Relaxed surfaces of SiCu3 (I4/mmm)

Miller indices refer to the conventional cell with roughly a = 3.6 Å, c = 7.3 Å. A slab's termination, or an adsorbate's site, needn't be the most stable one. Unless it was free, the lattice is the bulk crystal's, which may come from another functional.

A (112) slab (15 Cu and 5 Si atoms), relaxed in r2SCAN:
20
Lattice="4.3971 0 0 0 5.0833 0 0 0 22.4361" pbc="T T F"
Cu 1.479 0 7.043
Si 1.529 2.542 7.028
Cu 3.687 1.291 7.058
Cu 3.687 3.792 7.058
Si 0.003 0 9.065
Cu 0.021 2.542 9.143
Cu 2.209 1.277 9.166
Cu 2.209 3.807 9.166
Cu 2.928 0 11.218
Cu 0.729 1.262 11.218
Si 2.928 2.542 11.218
Cu 0.729 3.821 11.218
Cu 3.647 1.277 13.27
Cu 1.438 2.542 13.294
Cu 3.647 3.807 13.27
Si 1.455 0 13.372
Cu 4.377 0 15.393
Cu 2.169 1.291 15.378
Si 4.327 2.542 15.408
Cu 2.169 3.792 15.378

A (112) slab with H2O added as an adsorbate (30 Cu, 2 H, 1 O and 10 Si atoms), relaxed in r2SCAN with the first 24 atoms held:
43
Lattice="4.3971 5.0833 0 -4.3971 5.0833 0 0 0 22.4361" pbc="T T F"
Cu -0.71 1.291 5.808
Si 1.529 2.542 5.778
Cu -0.71 3.792 5.808
Cu -2.918 5.083 5.793
Cu 1.479 5.083 5.793
Cu -0.71 6.374 5.808
Si 1.529 7.625 5.778
Cu -0.71 8.876 5.808
Si -4.394 5.083 7.815
Si 0.003 5.083 7.815
Cu 0.021 2.542 7.893
Cu -2.188 3.807 7.916
Cu 2.209 3.807 7.916
Cu -2.188 6.36 7.916
Cu 2.209 6.36 7.916
Cu 0.021 7.625 7.893
Cu 0.729 1.262 9.968
Si -1.469 2.542 9.968
Cu 0.729 3.821 9.968
Cu -1.469 5.083 9.968
Cu 2.928 5.083 9.968
Cu 0.729 6.346 9.968
Si -1.469 7.625 9.968
Cu 0.729 8.904 9.968
Cu -0.756 1.277 12.011
Cu -0.743 3.806 12.006
Cu -0.766 6.359 12.047
Cu 1.434 7.616 12.036
Cu -0.752 8.883 12.001
Cu 1.438 2.521 12.086
Si -2.933 5.095 12.142
Si 1.466 5.08 12.113
Si -0.081 2.56 14.145
Cu -2.22 3.789 14.095
Cu 2.184 3.802 14.129
Cu 0.008 5.078 14.114
Cu 4.367 5.086 14.104
Cu 2.173 6.379 14.141
Si -0.038 7.649 14.138
Cu -2.222 6.38 14.262
O -2.241 6.081 16.58
H -3.026 5.528 16.687
H -1.498 5.474 16.694

A (112) slab with NH3 added as an adsorbate (30 Cu, 3 H, 1 N and 10 Si atoms), relaxed in r2SCAN with the first 24 atoms held:
44
Lattice="4.3971 5.0833 0 -4.3971 5.0833 0 0 0 22.4361" pbc="T T F"
Cu -0.71 1.291 5.808
Si 1.529 2.542 5.778
Cu -0.71 3.792 5.808
Cu -2.918 5.083 5.793
Cu 1.479 5.083 5.793
Cu -0.71 6.374 5.808
Si 1.529 7.625 5.778
Cu -0.71 8.876 5.808
Si -4.394 5.083 7.815
Si 0.003 5.083 7.815
Cu 0.021 2.542 7.893
Cu -2.188 3.807 7.916
Cu 2.209 3.807 7.916
Cu -2.188 6.36 7.916
Cu 2.209 6.36 7.916
Cu 0.021 7.625 7.893
Cu 0.729 1.262 9.968
Si -1.469 2.542 9.968
Cu 0.729 3.821 9.968
Cu -1.469 5.083 9.968
Cu 2.928 5.083 9.968
Cu 0.729 6.346 9.968
Si -1.469 7.625 9.968
Cu 0.729 8.904 9.968
Cu -0.763 1.278 12.009
Cu -0.74 3.811 11.998
Cu 1.436 7.611 12.026
Cu -0.754 8.881 11.989
Cu 1.435 2.51 12.113
Si -2.934 5.103 12.14
Si 1.467 5.081 12.097
Cu -0.773 6.362 12.072
Si -0.099 2.58 14.13
Cu -2.223 3.795 14.071
Cu 2.195 3.814 14.119
Cu 0.03 5.072 14.108
Cu 4.357 5.095 14.093
Si -0.017 7.672 14.119
Cu 2.171 6.386 14.151
Cu -2.219 6.371 14.314
N -2.217 6.175 16.428
H -1.566 5.452 16.715
H -3.141 5.928 16.764
H -1.938 7.048 16.861

A (112) slab with NH3 added as an adsorbate (30 Cu, 3 H, 1 N and 10 Si atoms), relaxed in r2SCAN with the first 24 atoms held:
44
Lattice="4.3971 5.0833 0 -4.3971 5.0833 0 0 0 22.4361" pbc="T T F"
Cu -0.71 1.291 5.808
Si 1.529 2.542 5.778
Cu -0.71 3.792 5.808
Cu -2.918 5.083 5.793
Cu 1.479 5.083 5.793
Cu -0.71 6.374 5.808
Si 1.529 7.625 5.778
Cu -0.71 8.876 5.808
Si -4.394 5.083 7.815
Si 0.003 5.083 7.815
Cu 0.021 2.542 7.893
Cu -2.188 3.807 7.916
Cu 2.209 3.807 7.916
Cu -2.188 6.36 7.916
Cu 2.209 6.36 7.916
Cu 0.021 7.625 7.893
Cu 0.729 1.262 9.968
Si -1.469 2.542 9.968
Cu 0.729 3.821 9.968
Cu -1.469 5.083 9.968
Cu 2.928 5.083 9.968
Cu 0.729 6.346 9.968
Si -1.469 7.625 9.968
Cu 0.729 8.904 9.968
Cu -0.743 1.273 12.005
Cu 1.451 2.542 12.037
Cu -0.743 3.81 12.005
Cu -0.745 6.359 12.036
Cu 1.457 7.625 12.046
Cu -0.745 8.891 12.036
Si -2.935 5.082 12.13
Si 1.462 5.085 12.13
Cu 0.006 0.02 14.143
Cu -2.178 3.781 14.137
Cu 2.182 3.785 14.148
Cu 0.006 5.064 14.143
Cu -2.215 6.382 14.148
Cu 2.219 6.385 14.137
Si -0.041 7.625 14.152
Si -0.012 2.542 14.516
N 0 2.542 16.596
H -0.482 1.712 16.929
H 0.954 2.542 16.944
H -0.482 3.371 16.929
